Relaxed structures from a DFT study of Nb on Al's site in a stack of amorphous Al2O3 between Mo(110) electrodes

They can include metastable forms and reference structures, such as a clean host or a free molecule. Learned potentials proposed many of the starting structures, and made any amorphous part.

A periodic cell (Al65Mo80NbO99), relaxed in r2SCAN:
245
Lattice="10.3305 0 0 -0.961 10.8722 0 0.2817 -0.5914 27.2371" pbc="T T T"
Mo 1.293 0.724 0.047
Mo 8.769 4.192 0.031
Mo 3.223 8.197 0.037
Mo 0.606 8.97 0.001
Mo 8.34 9.555 0.026
Mo 8.963 1.43 0.078
Mo 3.665 2.805 0.096
Mo 6.127 4.962 0.115
Mo 0.85 6.142 0.094
Mo 8.574 6.855 0.09
Mo 5.5 10.566 0.074
Mo 7.799 0.49 2.214
Mo 5.123 1.174 2.204
Mo 2.504 1.813 2.185
Mo -0.111 2.502 2.213
Mo 7.546 3.164 2.228
Mo 4.91 3.887 2.198
Mo 2.285 4.522 2.208
Mo -0.328 5.165 2.221
Mo 7.326 5.93 2.227
Mo 4.653 6.585 2.227
Mo 2.027 7.213 2.212
Mo -0.61 7.92 2.23
Mo 7.047 8.633 2.161
Mo 4.401 9.323 2.181
Mo 1.788 9.959 2.178
Mo -0.85 10.644 2.239
Mo 3.95 0.129 4.426
Mo 1.322 0.771 4.444
Mo 6.353 2.169 4.426
Mo 3.707 2.836 4.438
Mo 1.089 3.486 4.424
Mo 8.762 4.193 4.444
Mo 3.473 5.543 4.439
Mo 0.837 6.22 4.434
Mo 8.506 6.913 4.409
Mo 5.859 7.608 4.441
Mo 3.229 8.276 4.45
Mo 5.632 10.323 4.426
Mo 8.998 1.474 4.467
Mo 6.1 4.871 4.451
Mo 0.604 8.932 4.451
Mo 8.273 9.634 4.452
Mo -0.33 5.174 6.612
Mo 7.312 5.891 6.643
Mo 7.806 0.45 6.679
Mo 5.154 1.131 6.65
Mo 2.516 1.815 6.682
Mo -0.11 2.479 6.66
Mo 7.589 3.197 6.661
Mo 4.938 3.874 6.697
Mo 2.288 4.536 6.661
Mo 4.685 6.593 6.678
Mo 2.031 7.224 6.688
Mo -0.585 7.923 6.67
Mo 7.05 8.643 6.663
Mo 4.416 9.29 6.674
Mo 1.773 9.954 6.683
Mo -0.843 10.645 6.659
Mo 8.538 6.844 8.672
Mo 3.936 0.059 8.82
Mo 9.194 1.44 8.829
Mo 6.424 2.12 8.832
Mo 5.844 7.581 8.806
Mo 3.26 8.268 8.828
Mo 0.552 8.946 8.836
Mo 1.381 0.732 8.931
Mo 3.69 2.795 8.891
Mo 1.04 3.53 8.915
Mo 8.806 4.238 8.866
Mo 3.423 5.507 8.853
Mo 6.015 4.954 8.969
Mo 0.781 6.215 8.963
Mo 8.283 9.599 8.984
Mo 5.658 10.44 8.955
O 7.216 3.649 9.99
O 9.808 3.035 10.296
O 1.135 7.602 10.478
O 4.451 8.008 10.659
O 3.912 -0.009 11.044
Al 5.096 1.413 11.027
O 3.807 2.623 11.005
O 3.288 5.772 11.043
Al 7.863 0.534 11.066
O 1.23 1.015 11.14
Al 8.036 7.807 11.065
Al 9.445 10.461 11.145
Nb 2.558 4.049 11.206
O 5.674 4.985 11.196
Al 4.377 9.661 11.295
Al 4.914 6.512 11.563
Al 6.958 3.95 11.761
O 7.969 2.193 11.929
Al 2.451 0.141 12.027
O 6.644 7.281 11.98
Al 9.599 3.299 12.142
O 8.503 4.753 12.138
Al 0.581 7.915 12.119
O 0.396 9.64 12.208
O 9.069 -0.108 12.333
O 9.264 7.341 12.441
O 0.943 3.961 12.483
O 5.655 1.138 12.707
O 3.717 9.5 12.977
O 3.383 3.756 13.294
O 4.593 6.948 13.317
O 6.398 3.496 13.448
Al 8.698 5.938 13.405
O 1.567 7.533 13.587
O 2.86 0.449 13.717
Al 7.569 2.162 13.69
Al 6.309 7.458 13.697
Al 4.684 0.375 13.947
O 9.153 2.955 13.935
Al 3.316 8.055 13.86
Al 7.86 10.333 14.017
Al 1.853 4.017 14.062
Al 4.834 3.552 14.238
O 6.83 8.984 14.188
O 7.309 6.202 14.472
O -0.362 5.501 14.569
O 7.725 0.734 14.705
O 10.373 -0.287 14.921
Al 0.958 6.58 15.021
Al 1.811 -0.055 15.085
O 2.319 5.474 15.062
O 4.574 2.045 15.157
O 1.025 3.103 15.229
O 5.079 4.981 15.27
O 4.369 10.395 15.32
Al 9.674 3.811 15.472
O 3.658 7.82 15.589
Al 3.814 6.052 15.83
O 1.694 9.467 15.872
Al 6.88 -0.097 16.12
O 7.933 3.954 16.114
Al 6.701 5.353 16.059
O 2.018 1.157 16.315
Al 9.802 -0.008 16.638
Al 3.678 1.625 16.639
Al 3.483 9.476 16.628
O 7.407 9.858 16.64
O 0.569 7.079 16.671
O 9.817 1.735 17.013
Al 1.217 2.675 17.066
O 0.269 4.279 17.133
O 6.498 6.811 17.087
O 6.786 1.259 17.281
Al 0.874 8.702 17.346
Al 7.11 2.984 17.452
O 3.877 5.97 17.543
O 5.162 9.53 17.532
O -0.36 9.937 17.536
O 4.231 0.266 17.555
O 5.978 4.29 17.603
Al 6.652 8.487 17.598
O 3.062 2.88 17.742
Al 0.377 5.792 17.972
O 2.604 8.652 18.116
Al 5.67 0.29 18.665
Al 5.295 5.522 18.683
Al 3.243 7.078 18.698
Al 9.448 1.91 18.768
O 8.215 3.183 18.853
O 9.354 5.981 18.999
O 1.689 6.295 19.114
O 9.297 0.212 19.156
O 0.702 2.51 19.204
O 0.418 8.494 19.181
O 7.301 8.467 19.247
O 5.462 2.039 19.336
Al 3.949 2.939 19.283
Al -0.574 9.983 19.388
Al 8.315 4.795 19.624
O 4.805 7.149 19.569
Al 2.085 9.716 19.744
O 1.811 0.107 19.832
O 4.003 4.619 19.802
O 6.666 5.447 19.961
O 3.716 10.195 19.954
O 6.902 0.19 20.073
Al 7.373 9.992 20.335
Al 1.53 1.705 20.519
Al 0.899 7.272 20.463
Al 6.383 7.439 20.531
O 3.206 2.165 20.732
Al 6.508 1.829 20.872
O 9.049 9.785 21.101
O 1.735 8.774 21.188
O 9.067 4.571 21.283
O 8.153 2.01 21.376
Al 3.334 5.182 21.362
O 6.249 9.015 21.394
Al 4.766 10.039 21.369
O 5.706 3.317 21.602
O 2.142 6.42 21.605
O -0.371 7.393 21.692
O 0.573 2.07 22.004
Al 6.224 4.98 21.972
O 7.283 6.551 21.976
O 5.438 0.849 22.142
Al 9.335 2.98 22.079
O 4.725 5.922 22.125
Al 4.209 2.504 22.224
Al 8.965 6.097 22.174
O 2.992 3.888 22.533
Al 2.574 7.924 22.533
Al -0.392 9.074 22.54
O 3.966 8.979 22.552
O 1.403 -0.262 23.426
O 8.439 8.897 23.637
Al 0.698 1.339 23.675
O 1.19 8.305 23.743
O 9.23 3.509 23.765
O 6.156 4.708 23.803
O 8.923 6.132 23.924
Al 5.504 0.723 24.03
O 4.381 2.201 23.979
Al 4.808 6.004 23.959
O 5.798 10.251 23.987
O 9.308 0.972 24.075
O 3.357 7.169 24.13
O 5.9 7.416 24.078
Al 2.392 3.982 24.223
Al 7.648 7.352 24.18
Al 4.678 8.793 24.233
Al 7.529 10.291 24.258
O 1.172 5.316 24.403
O 6.713 1.97 24.727
O 1.507 2.532 24.695
O 3.337 10.276 24.72
Al 1.507 9.893 24.766
Al 5.453 3.417 24.88
O 3.903 4.685 24.924
Al 9.765 4.863 24.905
Al 8.459 2.377 24.968
Al 1.72 6.983 24.974
O 7.798 7.455 25.985
O 7.543 10.159 26.019
O 4.959 8.49 26.063
Mo 4.178 -0.359 27.094
Mo 1.31 2.817 27.066
Mo 3.781 4.991 27.137
Mo 6.584 1.703 27.182
Mo 6.127 7.048 27.229

A periodic cell (Al65Mo80NbO99), relaxed in r2SCAN:
245
Lattice="10.3305 0 0 -0.961 10.8722 0 0.2817 -0.5914 27.2371" pbc="T T T"
Mo 1.272 0.716 0.03
Mo 8.751 4.182 0.026
Mo 3.207 8.186 0.013
Mo 8.948 1.41 0.065
Mo 3.656 2.799 0.076
Mo 6.114 4.951 0.1
Mo 0.832 6.138 0.057
Mo 8.556 6.847 0.065
Mo 5.485 10.552 0.054
Mo 7.039 8.627 2.138
Mo 7.793 0.478 2.195
Mo 5.115 1.159 2.188
Mo 2.496 1.803 2.161
Mo -0.119 2.493 2.2
Mo 7.536 3.154 2.21
Mo 4.896 3.873 2.176
Mo 2.271 4.52 2.186
Mo -0.341 5.16 2.198
Mo 7.314 5.924 2.209
Mo 4.64 6.579 2.208
Mo 2.007 7.21 2.183
Mo -0.617 7.905 2.207
Mo 4.386 9.31 2.158
Mo 1.778 9.95 2.154
Mo -0.848 10.633 2.209
Mo 3.939 0.121 4.404
Mo 1.316 0.755 4.425
Mo 8.988 1.459 4.441
Mo 6.347 2.154 4.405
Mo 3.699 2.827 4.416
Mo 1.073 3.474 4.394
Mo 8.753 4.187 4.423
Mo 6.1 4.867 4.43
Mo 3.463 5.539 4.413
Mo 0.831 6.206 4.42
Mo 8.504 6.91 4.391
Mo 5.85 7.599 4.414
Mo 3.217 8.272 4.422
Mo 0.599 8.926 4.433
Mo 8.264 9.621 4.433
Mo 5.626 10.305 4.41
Mo 5.172 1.102 6.634
Mo -0.126 2.481 6.626
Mo 7.589 3.184 6.65
Mo -0.341 5.172 6.616
Mo 7.291 5.876 6.621
Mo 4.673 6.591 6.636
Mo -0.596 7.911 6.647
Mo 4.408 9.286 6.644
Mo -0.846 10.644 6.65
Mo 7.807 0.443 6.656
Mo 2.514 1.804 6.673
Mo 4.945 3.837 6.661
Mo 2.294 4.533 6.653
Mo 2.028 7.218 6.688
Mo 7.045 8.634 6.656
Mo 1.778 9.923 6.674
Mo 8.553 6.847 8.676
Mo 5.821 7.578 8.735
Mo 3.971 0.027 8.811
Mo 9.214 1.479 8.838
Mo 6.468 2.112 8.827
Mo 3.79 2.709 8.839
Mo 3.385 5.37 8.788
Mo 0.561 8.961 8.826
Mo 1.423 0.759 8.871
Mo 1.025 3.513 8.898
Mo 8.749 4.242 8.873
Mo 5.987 4.934 8.868
Mo 3.233 8.191 8.866
Mo 0.745 6.261 9.004
Mo 8.309 9.614 8.97
Mo 5.667 10.386 8.966
O 7.112 3.691 10.053
O 9.746 3.059 10.312
O 1.887 4.992 10.336
O 1.31 7.724 10.44
O 4.227 7.829 10.825
Al 7.935 0.494 11.027
Al 5.208 1.353 11.039
O 3.973 -0.016 11.073
O 3.939 2.603 11.072
Al 8.213 7.796 11.052
Al -0.804 10.532 11.089
O 5.426 5.106 11.164
Al 4.36 9.569 11.223
O 1.414 1.209 11.321
Nb 2.16 3.208 11.265
Al 5.212 6.703 11.689
Al 6.778 4.143 11.755
O 7.92 2.115 11.932
Al 2.551 0.095 12.085
O 6.847 7.312 12.067
Al 0.724 7.942 12.096
Al 9.367 3.21 12.21
O 8.403 4.752 12.159
O 0.437 9.674 12.168
O 9.171 -0.089 12.311
O 9.424 7.314 12.402
O 0.724 3.628 12.578
O 5.734 1.157 12.776
O 3.827 9.536 12.979
O 6.189 3.564 13.344
O 3.117 3.885 13.33
Al 8.883 5.891 13.399
O 4.808 7.004 13.409
O 1.758 7.596 13.546
Al 7.272 2.105 13.616
O 2.914 0.421 13.766
Al 6.537 7.44 13.832
Al 3.486 8.089 13.88
Al 4.727 0.358 13.959
O 8.876 2.944 14.033
Al 7.904 10.408 13.995
Al 1.532 4.212 14.132
Al 4.641 3.676 14.21
O 0.037 5.539 14.268
O 6.993 8.991 14.255
O 7.518 6.14 14.536
O 7.676 0.711 14.684
O 10.39 -0.229 14.945
Al 1.102 6.718 15.02
Al 1.827 -0.02 15.126
O 4.569 2.109 15.115
O 0.914 3.093 15.293
O 5.073 5.034 15.323
O 2.343 5.51 15.282
O 4.366 10.405 15.356
O 3.68 7.854 15.619
Al 9.473 3.282 15.705
O 1.657 9.456 15.873
Al 3.839 6.103 16.001
Al 6.898 -0.104 16.127
Al 6.719 5.314 16.132
O 2.041 1.207 16.342
O 7.831 3.856 16.293
Al 3.719 1.662 16.609
O 0.461 7.105 16.636
Al 3.475 9.472 16.644
Al 9.803 -0.012 16.652
O 7.416 9.875 16.704
O 9.675 1.762 16.916
Al 1.327 2.755 17.107
O 6.604 6.853 17.059
O 0.177 4.194 17.25
O 6.765 1.238 17.295
Al 0.83 8.704 17.357
O 4.228 0.304 17.56
Al 6.661 8.5 17.639
O 5.157 9.527 17.558
O -0.304 10.04 17.582
O 3.138 2.961 17.697
Al 6.917 2.96 17.684
O 5.901 4.373 17.698
O 3.941 6.194 17.705
Al 0.365 5.772 17.91
O 2.57 8.696 18.086
Al 5.698 0.316 18.639
Al 9.475 1.946 18.709
Al 5.264 5.592 18.814
O 8.229 3.182 18.936
O 1.695 6.214 19.002
Al 3.207 7.209 18.97
O 0.815 2.364 19.074
O 9.342 0.269 19.174
O 5.56 2.174 19.246
O 9.483 5.989 19.152
O 0.327 8.45 19.171
Al 3.987 3.001 19.262
O 7.323 8.538 19.294
Al -0.572 9.968 19.438
Al 2.174 9.678 19.642
Al 8.35 4.805 19.681
O 4.891 7.207 19.707
O 3.964 4.652 19.849
O 3.732 10.315 19.946
O 1.86 -0.033 20.024
O 6.914 0.279 20.046
O 6.689 5.392 20.034
Al 0.782 7.07 20.31
Al 7.375 10.105 20.36
Al 1.574 1.648 20.505
Al 6.422 7.572 20.606
O 2.313 8.196 20.599
O 3.246 2.158 20.671
Al 6.517 1.873 20.888
O 9.018 9.838 21.142
O 9.08 4.594 21.335
Al 3.223 5.066 21.42
O 6.256 9.144 21.441
Al 4.728 10.08 21.389
O 8.127 2.022 21.476
O 5.661 3.323 21.603
O -0.372 7.473 21.627
O 1.905 6.161 21.677
Al 6.17 5.01 21.935
O 0.573 2.062 21.958
O 7.274 6.62 21.997
O 5.413 0.872 22.147
Al 9.34 2.996 22.108
O 4.61 5.887 22.142
Al 4.205 2.455 22.241
Al 8.984 6.157 22.165
Al 2.617 7.744 22.37
O 3.886 8.979 22.504
O 2.947 3.764 22.573
Al -0.475 9.082 22.582
O 1.367 -0.275 23.42
O 1.206 8.316 23.499
O 8.383 8.882 23.641
Al 0.675 1.328 23.655
O 9.257 3.5 23.792
O 6.15 4.736 23.771
O 8.932 6.154 23.906
O 4.385 2.192 24.008
Al 4.768 5.996 23.965
O 5.84 7.424 24.037
O 5.751 10.243 23.977
Al 5.491 0.725 24.068
O 9.289 0.955 24.053
O 3.311 7.151 24.076
Al 7.588 7.323 24.148
Al 4.605 8.794 24.202
Al 7.481 10.288 24.247
Al 2.373 3.945 24.271
O 1.163 5.301 24.451
O 6.722 1.973 24.709
O 1.481 2.49 24.704
Al 1.501 9.828 24.712
O 3.307 10.263 24.692
Al 5.474 3.429 24.867
O 3.896 4.672 24.915
Al 9.743 4.874 24.912
Al 1.658 7.026 24.885
Al 8.466 2.361 24.973
O 7.757 7.428 25.95
O 4.921 8.485 26.034
O 7.522 10.147 26.002
Mo 4.173 -0.376 27.088
Mo 1.293 2.798 27.068
Mo 3.767 4.985 27.126
Mo 6.574 1.697 27.164
Mo 6.103 7.038 27.205
Mo 0.877 8.376 27.152
Mo 8.608 8.935 27.229

A periodic cell (Al65Mo80NbO99), relaxed in r2SCAN:
245
Lattice="10.3305 0 0 -0.961 10.8722 0 0.2817 -0.5914 27.2371" pbc="T T T"
Mo 1.251 0.725 0.039
Mo 8.731 4.192 0.033
Mo 3.192 8.197 0.023
Mo 8.311 9.538 0.002
Mo 8.927 1.417 0.071
Mo 3.634 2.809 0.082
Mo 6.094 4.962 0.105
Mo 0.814 6.144 0.065
Mo 8.537 6.853 0.073
Mo 5.46 10.559 0.059
Mo 7.02 8.639 2.147
Mo 7.771 0.491 2.2
Mo 5.096 1.175 2.195
Mo 2.478 1.818 2.169
Mo -0.14 2.506 2.208
Mo 7.516 3.171 2.219
Mo 4.876 3.888 2.184
Mo 2.252 4.531 2.194
Mo -0.358 5.173 2.204
Mo 7.295 5.937 2.22
Mo 4.622 6.593 2.22
Mo 1.99 7.224 2.193
Mo -0.636 7.922 2.216
Mo 4.368 9.323 2.167
Mo 1.759 9.965 2.166
Mo -0.866 10.646 2.215
Mo 3.92 0.133 4.409
Mo 1.295 0.774 4.435
Mo 8.967 1.478 4.447
Mo 6.326 2.168 4.414
Mo 3.679 2.842 4.423
Mo 1.052 3.492 4.399
Mo 8.732 4.203 4.433
Mo 6.079 4.884 4.444
Mo 3.44 5.555 4.427
Mo 0.81 6.222 4.428
Mo 8.483 6.925 4.398
Mo 5.828 7.617 4.424
Mo 3.196 8.286 4.436
Mo 0.58 8.94 4.444
Mo 8.243 9.639 4.444
Mo 5.603 10.323 4.417
Mo 5.155 1.125 6.641
Mo -0.148 2.497 6.637
Mo -0.354 5.194 6.617
Mo 7.272 5.905 6.625
Mo 7.783 0.471 6.669
Mo 2.487 1.814 6.667
Mo 7.566 3.204 6.661
Mo 4.924 3.867 6.669
Mo 2.274 4.552 6.67
Mo 4.653 6.611 6.66
Mo 2.014 7.24 6.715
Mo -0.616 7.935 6.656
Mo 7.029 8.65 6.652
Mo 4.389 9.303 6.656
Mo 1.761 9.949 6.688
Mo -0.871 10.667 6.652
Mo 8.533 6.876 8.669
Mo 3.938 0.073 8.834
Mo 9.17 1.49 8.827
Mo 3.769 2.78 8.828
Mo 5.785 7.583 8.765
Mo 0.528 8.995 8.822
Mo 1.41 0.801 8.897
Mo 6.354 2.09 8.916
Mo 1.027 3.545 8.914
Mo 8.754 4.269 8.851
Mo 5.984 4.957 8.886
Mo 3.339 5.333 8.883
Mo 3.19 8.196 8.881
Mo 5.667 10.393 8.937
Mo 0.719 6.282 9.024
Mo 8.291 9.649 8.98
O 7.155 3.703 9.986
O 9.738 3.064 10.255
O 1.842 4.999 10.309
O 1.376 7.791 10.411
O 4.373 7.798 10.754
O 3.995 -0.228 11.008
Al 7.813 0.542 11.077
Al 5.03 1.383 11.117
Al 8.263 7.829 11.056
Al -0.818 10.593 11.123
O 1.327 1.221 11.211
O 5.516 5.046 11.177
Al 4.471 9.539 11.231
Nb 2.376 3.16 11.317
Al 6.866 4.022 11.732
Al 5.297 6.65 11.688
O 7.938 2.222 11.886
Al 2.615 0.281 12.067
O 3.62 1.905 12.11
O 8.456 4.767 12.127
O 6.909 7.318 12.069
Al 0.789 8.053 12.085
O 0.477 9.777 12.122
Al 9.451 3.24 12.165
O 9.114 -0.035 12.311
O 9.495 7.367 12.371
O 0.805 3.67 12.48
O 5.955 0.989 12.727
O 4.015 9.477 12.975
O 3.176 4.136 13.224
O 6.212 3.494 13.324
Al 8.935 5.927 13.345
O 4.86 6.958 13.394
O 1.809 7.653 13.533
Al 7.347 2.084 13.605
O 2.984 0.17 13.805
Al 6.574 7.436 13.836
Al 4.794 0.312 13.904
Al 3.557 8.069 13.87
O 8.965 2.925 13.982
Al 7.921 10.403 13.999
Al 4.651 3.693 14.148
Al 1.57 4.305 14.055
O 0.095 5.585 14.218
O 7.013 8.991 14.259
O 7.578 6.134 14.499
O 7.745 0.731 14.727
O 10.425 -0.29 14.926
O 4.541 2.113 15.027
Al 1.141 6.771 15.019
Al 1.87 -0.128 15.122
O 1 3.135 15.217
O 5.114 5.017 15.301
O 2.378 5.558 15.275
O 4.386 10.431 15.366
O 3.763 7.856 15.614
Al 9.548 3.29 15.651
O 1.67 9.363 15.915
Al 3.893 6.099 15.992
Al 6.919 -0.09 16.136
Al 6.768 5.331 16.092
O 7.893 3.858 16.227
O 2.061 1.169 16.279
Al 3.746 1.627 16.544
Al 9.846 -0.029 16.623
O 0.456 7.074 16.642
Al 3.5 9.456 16.647
O 7.437 9.895 16.712
O 9.746 1.754 16.872
Al 1.378 2.738 17.021
O 6.635 6.899 16.953
O 0.223 4.163 17.209
O 6.754 1.264 17.288
Al 0.835 8.657 17.387
O 4.225 0.289 17.554
Al 6.996 2.982 17.602
Al 6.68 8.506 17.613
O 5.176 9.539 17.562
O -0.288 10.015 17.585
O 3.159 2.923 17.652
O 5.987 4.395 17.67
O 3.966 6.145 17.705
Al 0.358 5.737 17.902
O 2.595 8.664 18.107
Al 5.695 0.334 18.641
Al 9.527 1.938 18.667
Al 5.256 5.505 18.846
O 8.26 3.145 18.897
O 1.685 6.195 19.011
Al 3.222 7.164 18.954
O 0.841 2.358 19.086
O 9.427 5.94 19.085
O 9.36 0.273 19.171
O 0.319 8.418 19.18
O 5.51 2.147 19.277
Al 3.93 2.935 19.263
O 7.309 8.543 19.288
Al -0.572 9.946 19.433
Al 2.191 9.663 19.645
Al 8.339 4.752 19.676
O 4.905 7.148 19.715
O 3.927 4.597 19.844
O 3.743 10.305 19.948
O 1.86 -0.064 20.032
O 6.917 0.297 20.049
O 6.663 5.244 20.057
Al 0.812 7.071 20.334
Al 7.372 10.123 20.347
Al 1.544 1.612 20.52
Al 6.405 7.609 20.607
O 2.31 8.194 20.621
O 3.21 2.122 20.698
Al 6.48 1.882 20.889
O 9.009 9.833 21.14
O 9.105 4.597 21.324
Al 3.202 5.035 21.423
O 6.255 9.166 21.445
Al 4.721 10.085 21.4
O 8.076 2.067 21.503
O 5.604 3.302 21.636
O -0.376 7.468 21.627
O 1.901 6.152 21.687
Al 6.146 4.985 21.914
O 7.25 6.615 21.939
O 0.544 2.043 21.97
Al 9.326 3.002 22.11
O 4.585 5.865 22.142
Al 8.956 6.16 22.14
O 5.389 0.857 22.166
Al 4.167 2.43 22.258
Al 2.622 7.734 22.379
O 3.89 8.97 22.514
O 2.911 3.745 22.588
Al -0.487 9.08 22.578
O 1.352 -0.278 23.43
O 1.204 8.311 23.506
O 8.374 8.885 23.646
Al 0.656 1.327 23.665
O 9.246 3.503 23.798
O 6.142 4.731 23.768
O 8.901 6.154 23.887
O 4.359 2.179 24.03
Al 4.764 5.986 23.958
O 5.838 7.416 24.03
O 5.739 10.239 23.994
Al 5.475 0.718 24.076
O 9.273 0.956 24.068
O 3.309 7.146 24.087
Al 7.583 7.332 24.166
Al 4.6 8.784 24.21
Al 2.353 3.943 24.285
Al 7.468 10.289 24.255
O 1.146 5.305 24.462
O 6.703 1.971 24.721
O 1.459 2.487 24.724
Al 1.489 9.82 24.714
O 3.294 10.255 24.707
Al 5.457 3.426 24.86
O 3.884 4.669 24.918
Al 9.72 4.885 24.905
Al 1.653 7.026 24.891
Al 8.448 2.366 24.973
O 7.746 7.439 25.962
O 4.92 8.473 26.04
O 7.504 10.153 26.012
Mo 4.148 -0.362 27.091
Mo 1.268 2.809 27.071
Mo 3.751 4.994 27.131
Mo 6.553 1.708 27.169
Mo 6.092 7.046 27.218
Mo 0.863 8.383 27.161
